Relaxed point defects in Al2MgNaSbTe3 (Cm)

Each is one defect in a periodic cell, named by the atoms that it adds and removes. Nearby atoms may have rearranged, and its site needn't be the most stable one. Unless it was free, the lattice is the bulk crystal's, which may come from another functional.

Mg in place of one Sb atom (Al12Mg7Na6Sb5Te18, charge -2, atomic moments summing to 0.3 μB), relaxed in r2SCAN+rVV10:
48
Lattice="6.3109 -6.5637 7.9951 6.3109 6.5637 7.9951 -8.5956 -6.5637 7.8899" pbc="T T T"
Mg -0.636 -2.197 3.907
Te 0.082 0.005 5.504
Te -0.15 -4.408 5.6
Na 3.236 -0.004 5.714
Na 2.882 -4.371 5.989
Te -3.782 -4.154 7.43
Te 3.723 -2.157 7.768
Te 3.726 2.152 7.768
Al -0.969 0.003 7.978
Al 6.24 -6.561 8.076
Al -1.25 -4.387 8.263
Sb 7.144 0.002 9.316
Sb 7.081 -4.381 9.405
Sb -0.343 -2.131 9.421
Sb 7.083 4.387 9.407
Al -5.17 -4.398 9.584
Al 2.273 -2.196 9.909
Al 2.276 2.2 9.91
Mg -1.111 -6.562 10.125
Al 1.831 -6.561 10.092
Te -4.174 -6.561 10.812
Te 2.908 0.001 11.323
Te 2.911 -8.808 11.379
Te 2.909 -4.314 11.381
Mg -1.867 -2.197 11.838
Mg 5.698 0.004 11.828
Mg 5.673 -4.359 11.901
Te -1.678 -8.619 13.303
Te -1.68 -4.503 13.305
Te -1.419 0.003 13.48
Te 6.159 -2.148 13.594
Na 1.214 -8.579 13.84
Na 1.211 -4.565 13.845
Na 9.191 -2.199 13.985
Na 1.552 -0.013 14.025
Te 2.53 -2.427 15.43
Te 2.733 -6.569 15.514
Mg 6.698 0.002 15.639
Al -2.237 -8.776 15.861
Al -2.235 -4.345 15.862
Te 9.866 -0.001 15.938
Al 5.059 -2.173 16.26
Sb 5.971 -4.427 17.415
Al 1.186 -6.563 17.608
Al 1.143 -2.163 17.582
Te 1.693 -8.747 19.079
Te 1.694 -4.38 19.078
Mg 4.446 -4.363 19.833

Al in place of one Te atom (Al13Mg6Na6Sb6Te17, charge +1), relaxed in r2SCAN+rVV10:
48
Lattice="6.3109 -6.5637 7.9951 6.3109 6.5637 7.9951 -8.5956 -6.5637 7.8899" pbc="T T T"
Mg -0.696 -2.235 3.847
Te -0.03 -4.388 5.496
Te -0.305 -0.071 5.528
Na 2.992 -4.307 5.704
Na 2.707 -0.028 5.876
Te 3.717 2.276 7.514
Te -3.555 -3.785 7.559
Te 3.567 -2.21 7.752
Al -8.555 -6.527 7.928
Al -0.865 -4.349 7.993
Al 6.149 -2.175 7.998
Al 6.301 2.227 7.987
Al -1.044 -0.149 8.081
Sb -0.356 -6.603 9.333
Sb 7.1 -4.298 9.336
Sb 6.765 0.007 9.4
Sb 7.081 4.407 9.365
Sb -0.19 -2.263 9.485
Al -5.189 -4.233 9.644
Al 2.278 2.18 9.681
Al 2.288 -6.548 9.795
Al 2.356 -2.263 9.996
Te -4.593 -6.452 10.972
Te 2.846 -8.782 11.197
Te 2.821 0.058 11.263
Te 2.892 -4.477 11.405
Mg -1.865 -6.448 11.758
Mg 5.672 -4.431 11.847
Mg -1.603 -2.293 11.934
Mg 5.532 -0.009 11.967
Te -1.899 -8.774 13.281
Te -1.353 0.029 13.424
Te 6.213 -2.232 13.453
Na 1.026 -8.664 13.617
Te -1.002 -4.48 13.557
Na 9.163 -1.982 13.816
Na 1.573 0.354 13.977
Na 2.061 -4.904 14.397
Te 2.65 -2.091 15.378
Te 10.072 0.13 15.674
Al 5.249 -2.22 15.919
Al 2.883 -7.671 16.395
Al 0.763 -6.528 17.254
Sb 5.949 -4.42 17.294
Al 1.134 -2.118 17.501
Te 1.69 -4.439 18.725
Te 1.94 -8.603 18.961
Mg 4.375 -4.476 19.645

Al in place of one Te atom (Al13Mg6Na6Sb6Te17, charge +3), relaxed in r2SCAN+rVV10:
48
Lattice="6.3109 -6.5637 7.9951 6.3109 6.5637 7.9951 -8.5956 -6.5637 7.8899" pbc="T T T"
Mg -0.748 -2.261 3.752
Te -0.046 -4.351 5.431
Na 2.95 -4.089 5.783
Na 2.219 0.202 5.757
Te 3.882 2.193 7.422
Te 3.801 -6.242 7.625
Te -3.655 -3.874 7.669
Te 3.529 -1.894 7.686
Al -8.541 -6.575 7.914
Al -0.962 -4.42 7.869
Al 6.155 -2.192 7.975
Al -0.762 0.057 8.023
Sb -0.396 -6.575 9.299
Sb 7.09 -0.056 9.292
Sb 7 -4.346 9.353
Sb -0.406 -2.231 9.378
Sb 7.105 4.359 9.35
Al 2.439 2.25 9.58
Al 2.249 -6.402 9.672
Al -5.315 -4.364 9.764
Al 2.318 -1.994 9.925
Te 2.856 -8.667 11.019
Te -4.645 -6.556 11.068
Te 2.653 -4.246 11.271
Te 2.909 0.205 11.277
Mg 5.434 -4.281 11.745
Mg -1.879 -6.472 11.773
Mg 5.696 -0.014 11.831
Mg -1.671 -2.326 12.055
Te -1.835 -8.793 13.296
Na 1.098 -9.07 13.4
Te 6.227 -2.238 13.407
Te -1.265 0.002 13.432
Te 5.25 -6.569 13.472
Te -0.874 -4.517 13.496
Na 1.659 0.137 14.018
Na 9.074 -1.949 14.143
Na 2.215 -5.09 14.27
Te 2.647 -2.288 15.409
Al -2.129 -4.388 15.82
Al 5.241 -2.177 15.859
Al 3.168 -8.065 16.867
Sb 6.078 -4.303 17.309
Al 1.15 -2.178 17.538
Al 1.08 -6.595 17.661
Te 1.79 -4.417 18.914
Te 1.797 -8.799 19.243
Mg 4.479 -4.488 19.692

Al in place of one Te atom (Al13Mg6Na6Sb6Te17, charge +5), relaxed in r2SCAN+rVV10:
48
Lattice="6.3109 -6.5637 7.9951 6.3109 6.5637 7.9951 -8.5956 -6.5637 7.8899" pbc="T T T"
Mg -0.725 -2.077 3.941
Na 3.233 -0.003 4.716
Te -0.372 -4.338 5.465
Te 0.199 -0.002 5.518
Na 2.52 -4.015 6.127
Te -3.715 -4.52 7.789
Te 3.8 -1.455 7.775
Te 3.796 1.436 7.774
Al -0.975 0.002 7.908
Al -0.988 -4.288 7.97
Sb -0.45 -6.564 9.262
Sb 6.863 -4.391 9.372
Sb -0.348 -2.146 9.357
Sb 6.872 4.393 9.366
Sb 7.267 0.001 9.502
Al -3.59 -6.572 9.623
Al -5.483 -3.855 9.565
Al 2.24 -6.556 9.73
Al 2.208 2.057 9.945
Al 2.213 -2.064 9.952
Te 2.893 -8.761 11.082
Te 2.881 -4.367 11.112
Te 2.831 -0.001 11.486
Mg -1.871 -2.231 11.738
Mg -1.503 -6.576 11.934
Mg 5.581 -4.485 11.945
Mg 5.652 -0.003 11.87
Te -1.626 -0.001 13.315
Te -1.332 -8.8 13.467
Te -1.372 -4.342 13.457
Te 5.978 -2.225 13.459
Na 1.661 -8.802 13.83
Na 1.616 -4.35 13.851
Na 1.2 0.003 13.979
Na 8.865 -2.524 14.151
Te 9.87 0.025 15.49
Te 2.717 -6.57 15.568
Te 2.604 -2.048 15.757
Al 12.487 0.002 15.889
Al -2.135 -8.629 15.955
Al -2.141 -4.5 15.955
Al 5.327 -2.272 15.955
Sb 5.957 -4.413 17.351
Al 0.844 -2.691 17.55
Al 1.289 -6.561 17.737
Te 1.647 -8.716 19.312
Te 1.649 -4.4 19.304
Mg 4.439 -4.331 19.736

Al in place of one Te atom (Al13Mg6Na6Sb6Te17, charge -3), relaxed in r2SCAN+rVV10:
48
Lattice="6.3109 -6.5637 7.9951 6.3109 6.5637 7.9951 -8.5956 -6.5637 7.8899" pbc="T T T"
Mg -0.616 -2.143 3.758
Te -0.219 -4.365 5.422
Te -0.212 0 5.505
Na 2.721 -4.306 5.93
Na 2.731 -0.009 5.856
Te -3.675 -4.24 7.584
Te 3.716 -2.127 7.663
Te 3.711 2.121 7.657
Al -1.112 -4.392 7.948
Al -1.104 0 7.998
Sb -0.352 -6.567 9.334
Sb 7.159 -4.366 9.324
Sb -0.351 -2.206 9.336
Sb 7.069 -0.001 9.337
Sb 7.156 4.364 9.321
Al 2.282 -6.565 9.639
Al -5.104 -4.603 9.832
Al 2.281 -2.195 9.801
Al 2.283 2.196 9.8
Te 2.906 -8.679 11.149
Te 2.907 -4.45 11.146
Al -4.555 -6.562 11.227
Te 2.822 0.001 11.25
Mg -2.011 -6.564 11.799
Mg 5.696 -4.421 11.755
Mg -1.914 -2.204 11.764
Mg 5.601 -0.001 11.785
Te -1.306 -8.776 13.425
Te -1.309 -4.352 13.425
Te 6.096 -2.2 13.418
Te -1.275 0 13.358
Na 1.61 -8.697 13.832
Na 1.611 -4.428 13.824
Na 9.037 -2.265 13.911
Na 1.644 0.004 14.059
Te 10.116 -0.005 15.539
Te 2.602 -6.561 15.608
Te 2.634 -2.321 15.577
Al -2.26 -8.783 15.888
Al -2.265 -4.347 15.887
Al 5.198 -2.176 15.943
Al -2.182 0 15.881
Sb 5.962 -4.359 17.333
Al 1.104 -6.56 17.723
Al 1.204 -1.958 17.828
Te 1.672 -8.726 19.108
Te 1.667 -4.398 19.116
Mg 4.395 -4.36 19.76

Al in place of one Te atom (Al13Mg6Na6Sb6Te17, charge +2, atomic moments summing to 0.4 μB), relaxed in r2SCAN+rVV10:
48
Lattice="6.3109 -6.5637 7.9951 6.3109 6.5637 7.9951 -8.5956 -6.5637 7.8899" pbc="T T T"
Mg -0.731 -2.256 3.789
Te -0.047 -4.362 5.464
Na 2.95 -4.153 5.769
Na 2.249 0.134 5.83
Te 3.8 2.242 7.413
Te -3.589 -3.823 7.657
Te 3.578 -1.97 7.672
Al -8.528 -6.56 7.918
Al -0.897 -4.38 7.944
Al 6.174 -2.19 7.971
Al -0.978 -0.063 8.125
Sb -0.378 -6.593 9.316
Sb 7.058 -4.328 9.346
Sb 6.9 -0.025 9.351
Sb 7.089 4.368 9.355
Sb -0.263 -2.269 9.456
Al 2.364 2.212 9.581
Al 2.272 -6.454 9.712
Al -5.248 -4.301 9.744
Al 2.348 -2.103 9.901
Te 2.868 -8.728 11.036
Te -4.638 -6.516 11.064
Te 2.864 0.146 11.244
Te 2.767 -4.327 11.3
Mg -1.869 -6.466 11.782
Mg 5.536 -4.341 11.78
Mg 5.602 -0.01 11.902
Mg -1.59 -2.333 12
Te -1.79 -8.793 13.293
Na 1.134 -9.01 13.436
Te 6.216 -2.237 13.436
Te -1.269 0 13.434
Te 5.401 -6.596 13.506
Te -0.886 -4.519 13.537
Na 9.112 -1.91 13.985
Na 1.668 0.214 14.007
Na 2.286 -5.073 14.306
Te 2.639 -2.23 15.406
Te 10.115 0.274 15.638
Al -2.212 -4.373 15.824
Al 5.236 -2.206 15.895
Al 2.986 -7.837 16.643
Sb 6.011 -4.364 17.307
Al 0.896 -6.525 17.512
Al 1.136 -2.15 17.536
Te 1.742 -4.413 18.863
Te 1.893 -8.696 19.125
Mg 4.44 -4.493 19.686

Al in place of one Te atom (Al13Mg6Na6Sb6Te17, charge +4, atomic moments summing to 0.6 μB), relaxed in r2SCAN+rVV10:
48
Lattice="6.3109 -6.5637 7.9951 6.3109 6.5637 7.9951 -8.5956 -6.5637 7.8899" pbc="T T T"
Mg -0.741 -2.076 3.945
Na 3.262 -0.01 5.021
Te -0.418 -4.355 5.463
Te 0.166 0 5.528
Na 2.5 -4.187 6.075
Te 3.751 -1.855 7.623
Te 3.753 1.838 7.627
Te -3.721 -4.572 7.849
Al -0.967 0.003 7.933
Al -0.995 -4.288 7.983
Sb -0.429 -6.566 9.271
Sb 6.885 -4.377 9.411
Sb -0.327 -2.154 9.363
Sb 7.167 0.011 9.418
Sb 6.912 4.398 9.4
Al -5.486 -3.834 9.594
Al -3.557 -6.62 9.694
Al 2.255 -6.561 9.82
Al 2.28 -2.134 9.804
Al 2.275 2.129 9.798
Te 2.857 -8.765 11.165
Te 2.844 -4.364 11.186
Te 2.839 -0.001 11.297
Mg -1.855 -2.214 11.743
Mg 5.604 -0.001 11.816
Mg -1.495 -6.584 11.955
Mg 5.558 -4.482 11.957
Te -1.34 -4.33 13.444
Te -1.582 -0.001 13.364
Te -1.28 -8.815 13.472
Te 5.951 -2.203 13.453
Na 1.311 0.002 13.849
Na 1.685 -8.839 13.913
Na 1.614 -4.357 13.916
Na 8.859 -2.367 14.099
Te 2.719 -6.583 15.579
Te 9.92 0.024 15.601
Te 2.605 -2.046 15.756
Al -2.248 -8.677 15.919
Al -2.248 -4.432 15.917
Al 12.54 0.009 15.947
Al 5.323 -2.274 15.96
Sb 5.977 -4.403 17.361
Al 0.875 -2.64 17.597
Al 1.199 -6.545 17.687
Te 1.657 -8.662 19.29
Te 1.663 -4.423 19.281
Mg 4.457 -4.343 19.749

Al in place of one Te atom (Al13Mg6Na6Sb6Te17, charge -2, atomic moments summing to 0.2 μB), relaxed in r2SCAN+rVV10:
48
Lattice="6.3109 -6.5637 7.9951 6.3109 6.5637 7.9951 -8.5956 -6.5637 7.8899" pbc="T T T"
Mg -0.676 -2.168 3.804
Te -0.258 -4.377 5.462
Te -0.158 0.003 5.486
Na 2.883 -0.008 5.574
Na 2.677 -4.357 5.967
Te -3.718 -4.254 7.605
Te 3.716 -2.101 7.591
Te 3.711 2.095 7.586
Al -8.489 -6.564 7.923
Al -1.153 -4.401 7.984
Al 6.323 -2.213 8.029
Al -1.083 -0.001 7.98
Al 6.319 2.212 8.024
Sb -0.374 -2.202 9.339
Sb -0.375 -6.562 9.386
Sb 7.11 -4.36 9.376
Sb 7.08 0.001 9.356
Sb 7.104 4.358 9.375
Al 2.264 -6.563 9.621
Al 2.257 -2.165 9.719
Al 2.255 2.168 9.716
Al -5.166 -4.494 9.848
Al -4.281 -6.566 10.901
Te 2.884 -8.738 11.102
Te 2.883 -4.389 11.104
Te 2.829 0.002 11.218
Mg 5.635 -4.393 11.797
Mg -1.902 -2.199 11.789
Mg 5.608 0 11.803
Mg -1.889 -6.567 11.951
Te -1.294 -0.001 13.395
Te -1.257 -8.814 13.485
Te -1.256 -4.316 13.48
Te 6.05 -2.189 13.458
Na 1.671 -8.709 13.816
Na 1.671 -4.426 13.818
Na 8.987 -2.211 13.958
Na 1.632 -0.001 14.027
Te 2.627 -6.567 15.604
Te 2.591 -2.309 15.597
Te 10.131 -0.001 15.562
Al 5.156 -2.161 15.981
Sb 5.934 -4.362 17.333
Al 1.118 -6.562 17.722
Al 1.139 -2.07 17.839
Te 1.667 -8.707 19.154
Te 1.664 -4.417 19.156
Mg 4.407 -4.364 19.787

Mg in place of one Na atom (Al24Mg13Na11Sb12Te36, charge +1), relaxed in r2SCAN+rVV10:
96
Lattice="1.1423 13.1275 -7.9425 -1.1423 13.1275 7.9425 13.7641 0 8.0477" pbc="T T T"
Te 5.122 13.127 -4.556
Te 0.88 8.76 -2.489
Te 0.879 17.493 -2.488
Te 1.215 13.127 -2.408
Na 3.777 8.664 -2.002
Na 3.777 17.592 -2.002
Mg 3.997 13.128 -1.926
Te 4.855 10.946 -0.409
Te 4.856 15.309 -0.409
Te 4.908 6.545 -0.308
Te 12.375 13.127 -0.266
Te 4.908 19.71 -0.308
Al 0.059 4.381 0.028
Al 0.032 8.743 0.021
Al 7.514 10.958 0.031
Al 7.514 15.298 0.03
Al 0.031 17.511 0.022
Al 0.06 21.872 0.027
Al 0.094 13.127 0.057
Sb 0.778 2.185 1.393
Sb 0.779 6.57 1.39
Sb 8.236 8.776 1.413
Sb 0.76 10.923 1.4
Sb 8.236 13.128 1.417
Sb 0.76 15.33 1.401
Sb 8.235 17.479 1.413
Sb 0.78 19.685 1.389
Sb 0.778 24.068 1.393
Al 3.409 6.576 1.794
Al 3.381 10.954 1.771
Al 10.883 13.127 1.84
Al 3.382 15.301 1.771
Al 3.409 19.679 1.794
Al 3.388 2.221 1.878
Al 10.88 8.779 1.856
Al 10.88 17.475 1.856
Al 3.389 24.033 1.876
Te 4.012 8.79 3.204
Te 4.021 13.127 3.191
Te 4.012 17.466 3.205
Te 3.986 4.413 3.285
Te 11.428 6.581 3.305
Te 11.466 10.97 3.324
Te 11.465 15.284 3.324
Te 11.427 19.673 3.304
Te 3.989 21.843 3.285
Mg 6.748 4.392 3.867
Mg 6.76 8.758 3.866
Mg 14.235 10.966 3.948
Mg 6.769 13.128 3.877
Mg 14.235 15.288 3.948
Mg 6.76 17.499 3.865
Mg 6.751 21.864 3.866
Te 7.25 2.195 5.486
Te 7.226 6.571 5.501
Te -0.18 8.734 5.473
Te 7.197 10.937 5.513
Te -0.184 13.127 5.465
Te 7.196 15.319 5.512
Te -0.18 17.519 5.474
Te 7.226 19.685 5.5
Te 7.25 24.061 5.486
Na 2.756 8.817 5.95
Na 2.753 13.132 5.914
Na 2.756 17.439 5.95
Na 10.177 2.187 5.981
Na 10.141 6.552 6.011
Na 10.118 10.922 6.009
Na 10.118 15.333 6.008
Na 10.142 19.703 6.011
Na 10.178 24.068 5.98
Te 11.281 13.128 7.621
Te 11.226 4.364 7.691
Te 11.205 8.742 7.683
Te 3.75 10.99 7.724
Te 3.751 15.268 7.727
Te 11.204 17.513 7.683
Te 11.227 21.891 7.692
Al 6.366 6.557 8.01
Al 6.362 10.935 8.033
Al -1.077 13.126 7.962
Al 6.363 15.322 8.033
Al 6.366 19.699 8.01
Sb 7.099 8.74 9.375
Sb 7.146 13.128 9.354
Sb 7.098 17.516 9.377
Al 9.729 8.739 9.796
Al 9.787 13.128 9.752
Al 9.729 17.516 9.797
Te 10.319 10.944 11.221
Te 10.318 15.311 11.222
Mg 5.665 13.128 11.802
Mg 13.038 6.566 11.875
Mg 13.055 10.926 11.911
Mg 13.054 15.328 11.912
Mg 13.039 19.687 11.875

Te in place of one Sb atom (Al24Mg12Na12Sb11Te37, charge +1), relaxed in r2SCAN+rVV10:
96
Lattice="1.1423 13.1275 -7.9425 -1.1423 13.1275 7.9425 13.7641 0 8.0477" pbc="T T T"
Te 5.156 13.127 -4.688
Mg 7.856 13.127 -3.985
Te 0.932 8.751 -2.486
Te 0.91 13.127 -2.489
Te 0.931 17.503 -2.486
Na 3.844 8.733 -1.979
Na 3.829 13.126 -1.988
Na 3.844 17.518 -1.979
Te 4.911 6.543 -0.301
Te 4.909 10.934 -0.316
Te 4.91 15.318 -0.316
Te 4.91 19.709 -0.301
Te 12.379 13.126 -0.241
Al 0.068 4.381 0.02
Al 0.072 8.745 0.019
Al 0.069 13.126 0.021
Al 0.073 17.509 0.02
Al 0.069 21.872 0.021
Al 7.504 10.939 0.075
Al 7.504 15.315 0.075
Sb 0.795 2.188 1.377
Sb 0.794 6.563 1.385
Sb 8.26 8.749 1.43
Sb 0.786 10.934 1.378
Sb 8.262 13.127 1.424
Sb 0.786 15.319 1.378
Sb 8.26 17.504 1.431
Sb 0.796 19.691 1.386
Sb 0.793 24.066 1.38
Al 3.415 2.205 1.829
Al 3.422 6.568 1.808
Al 3.423 10.939 1.798
Al 3.423 15.314 1.797
Al 3.423 19.686 1.81
Al 3.413 24.048 1.832
Al 10.893 8.745 1.863
Al 10.892 13.127 1.863
Al 10.893 17.508 1.862
Te 4.004 13.127 3.245
Te 4.001 4.385 3.266
Te 11.459 6.556 3.323
Te 3.999 8.758 3.257
Te 11.46 10.936 3.308
Te 11.463 15.318 3.305
Te 4.001 17.494 3.257
Te 11.458 19.698 3.322
Te 4.003 21.869 3.268
Mg 6.746 13.129 3.847
Mg 6.74 4.393 3.894
Mg 6.75 8.751 3.865
Mg 14.211 10.934 3.933
Mg 14.213 15.321 3.932
Mg 6.753 17.5 3.868
Mg 6.741 21.86 3.894
Te 7.268 2.202 5.506
Te 7.246 6.579 5.511
Te -0.208 8.757 5.456
Te 7.261 10.953 5.51
Te -0.225 13.127 5.451
Te 7.27 15.3 5.512
Te -0.206 17.497 5.456
Te 7.248 19.673 5.511
Te 7.268 24.051 5.506
Na 2.69 13.126 5.913
Na 10.182 2.192 6.048
Na 10.16 6.566 6.016
Na 2.714 8.772 5.958
Na 10.182 10.91 5.993
Na 10.193 15.346 5.99
Na 2.716 17.48 5.956
Na 10.162 19.684 6.017
Na 10.182 24.061 6.049
Te 11.236 4.391 7.698
Te 11.236 8.75 7.693
Te 3.767 10.981 7.653
Te 11.208 13.126 7.671
Te 3.771 15.273 7.651
Te 11.237 17.503 7.696
Te 11.236 21.862 7.699
Al 6.359 6.555 8.01
Al 6.337 10.833 7.962
Al -1.076 13.126 7.964
Al 6.342 15.418 7.964
Al 6.36 19.697 8.01
Te 7.125 13.124 9.328
Sb 7.115 8.739 9.401
Sb 7.115 17.512 9.402
Al 9.758 8.737 9.794
Al 9.827 13.127 9.825
Al 9.758 17.516 9.796
Te 10.287 10.943 11.264
Te 10.288 15.31 11.264
Mg 13.078 6.564 11.879
Mg 13.073 10.937 11.875
Mg 13.075 15.316 11.875
Mg 13.079 19.69 11.88

Al in place of one Mg atom (Al25Mg11Na12Sb12Te36, charge +1), relaxed in r2SCAN+rVV10:
96
Lattice="1.1423 13.1275 -7.9425 -1.1423 13.1275 7.9425 13.7641 0 8.0477" pbc="T T T"
Te 5.255 13.128 -4.671
Te 0.931 8.754 -2.487
Te 0.902 13.128 -2.463
Te 0.929 17.504 -2.485
Na 3.835 8.746 -1.987
Na 3.826 13.121 -1.998
Na 3.834 17.507 -1.985
Te 4.917 6.566 -0.311
Te 4.903 10.944 -0.322
Te 4.9 15.305 -0.324
Te 4.916 19.688 -0.311
Te 12.375 13.133 -0.249
Al 0.078 4.373 0.03
Al 0.064 8.75 0.02
Al 0.029 13.129 0.046
Al 0.063 17.508 0.021
Al 0.078 21.885 0.029
Al 7.484 10.981 0.065
Al 7.481 15.272 0.064
Sb 0.805 2.173 1.404
Sb 0.798 6.566 1.386
Sb 8.258 8.782 1.385
Sb 0.791 10.938 1.383
Sb 8.259 13.127 1.436
Sb 0.789 15.319 1.385
Sb 8.257 17.471 1.384
Sb 0.798 19.692 1.387
Sb 0.804 24.085 1.403
Al 3.439 2.226 1.807
Al 3.428 6.585 1.799
Al 3.423 10.946 1.806
Al 3.421 15.31 1.805
Al 3.428 19.673 1.799
Al 3.438 24.032 1.805
Al 10.89 8.763 1.853
Al 10.9 13.129 1.865
Al 10.888 17.493 1.853
Te 3.994 4.394 3.263
Te 11.448 6.577 3.31
Te 4.02 8.765 3.252
Te 11.448 10.943 3.318
Te 4.012 13.128 3.253
Te 11.448 15.314 3.319
Te 4.02 17.491 3.251
Te 11.447 19.679 3.311
Te 3.995 21.865 3.262
Mg 6.745 4.387 3.813
Mg 6.747 21.868 3.814
Mg 6.774 8.763 3.873
Mg 14.202 10.944 3.946
Mg 6.752 13.127 3.896
Mg 14.202 15.313 3.947
Mg 6.773 17.491 3.873
Te 7.201 2.1 5.398
Te 7.203 24.155 5.398
Te 7.254 6.533 5.484
Te -0.211 8.752 5.462
Te 7.247 10.95 5.549
Te -0.216 13.128 5.453
Te 7.246 15.304 5.549
Te -0.212 17.504 5.463
Te 7.256 19.721 5.484
Na 2.702 8.73 5.937
Na 2.694 13.128 5.945
Na 2.701 17.525 5.936
Na 10.141 2.189 6.024
Na 10.17 6.555 6.018
Na 10.171 10.944 6.023
Na 10.17 15.314 6.024
Na 10.173 19.706 6.021
Na 10.143 24.075 6.025
Te 3.757 10.935 7.629
Te 3.757 15.322 7.629
Te 11.242 4.364 7.697
Te 11.23 8.751 7.693
Te 11.171 13.129 7.745
Te 11.229 17.507 7.695
Te 11.242 21.901 7.696
Al 6.368 6.543 7.99
Al 6.336 10.906 8.042
Al -1.071 13.129 7.959
Al 6.335 15.348 8.042
Al 6.369 19.712 7.989
Sb 7.12 8.725 9.356
Sb 7.119 17.53 9.357
Sb 7.052 13.127 9.453
Al 9.752 8.74 9.801
Al 9.751 17.515 9.803
Al 9.732 13.127 9.888
Te 10.307 10.919 11.284
Te 10.306 15.336 11.284
Al 5.603 13.127 11.794
Mg 13.066 6.563 11.877
Mg 13.077 10.934 11.88
Mg 13.075 15.322 11.881
Mg 13.066 19.693 11.877

Mg in place of one Al atom (Al23Mg13Na12Sb12Te36, charge -1), relaxed in r2SCAN+rVV10:
96
Lattice="1.1423 13.1275 -7.9425 -1.1423 13.1275 7.9425 13.7641 0 8.0477" pbc="T T T"
Te 5.118 13.134 -4.742
Te 0.952 8.771 -2.49
Te 1.148 13.131 -2.514
Te 0.956 17.488 -2.484
Na 3.875 8.758 -1.999
Na 4.049 13.132 -1.984
Na 3.887 17.495 -2.008
Te 4.971 6.589 -0.312
Te 4.931 10.918 -0.268
Te 12.357 13.13 -0.256
Te 4.933 15.341 -0.261
Te 4.94 19.667 -0.292
Al 0.129 13.13 -0.052
Al 0.074 4.385 0.001
Al 0.073 8.774 0.022
Al 0.08 17.484 0.033
Al 0.081 21.872 0.015
Al 7.53 10.942 0.084
Al 7.53 15.319 0.086
Sb 0.786 2.188 1.356
Sb 0.816 6.573 1.365
Sb 8.285 8.767 1.443
Sb 0.819 10.958 1.38
Sb 8.262 13.13 1.444
Sb 0.832 15.299 1.383
Sb 8.285 17.498 1.439
Sb 0.808 19.685 1.386
Sb 0.795 24.069 1.363
Al 3.415 2.198 1.759
Al 3.453 6.564 1.782
Al 3.434 10.932 1.834
Al 3.446 15.326 1.847
Al 3.443 19.696 1.813
Al 3.424 24.06 1.772
Al 10.916 8.795 1.873
Al 10.897 13.131 1.872
Al 10.92 17.465 1.853
Te 4.016 4.373 3.228
Te 4.03 21.888 3.25
Te 11.464 6.632 3.322
Te 4.042 8.731 3.258
Te 11.48 10.969 3.341
Te 4.034 13.123 3.282
Te 11.481 15.299 3.332
Te 4.057 17.526 3.277
Te 11.494 19.627 3.291
Mg 6.777 4.374 3.863
Mg 6.796 8.761 3.893
Mg 14.249 10.974 3.937
Mg 6.791 13.128 3.907
Mg 14.25 15.287 3.937
Mg 6.817 17.513 3.907
Mg 6.797 21.872 3.879
Te -0.223 13.124 5.424
Te 7.195 2.174 5.5
Te 7.254 6.552 5.511
Te -0.145 8.717 5.469
Te 7.262 10.936 5.531
Te 7.264 15.319 5.529
Te -0.142 17.538 5.464
Te 7.335 19.708 5.529
Te 7.194 24.09 5.5
Na 2.752 8.702 5.944
Na 10.108 2.181 5.997
Na 10.176 6.549 6.02
Na 2.686 13.126 5.963
Na 2.746 17.556 5.952
Na 10.282 19.715 6.004
Na 10.109 24.074 5.997
Na 10.188 10.953 6.056
Na 10.192 15.31 6.054
Te 3.754 10.906 7.604
Te 11.362 13.13 7.615
Te 3.756 15.348 7.597
Te 11.241 4.344 7.67
Te 11.239 8.722 7.701
Te 11.243 17.53 7.721
Te 11.246 21.925 7.694
Al -1.084 13.126 7.928
Al 6.399 6.567 8.031
Al 6.351 10.976 8.046
Al 6.354 15.28 8.043
Al 6.429 19.691 8.029
Sb 7.124 8.756 9.371
Sb 7.093 13.128 9.381
Sb 7.128 17.498 9.375
Al 9.763 8.716 9.83
Al 9.763 17.54 9.849
Mg 9.839 13.127 9.857
Te 10.351 10.775 11.332
Te 10.356 15.472 11.339
Mg 5.585 13.131 11.752
Mg 13.101 6.547 11.869
Mg 13.066 10.892 11.87
Mg 13.071 15.359 11.87
Mg 13.074 19.708 11.877
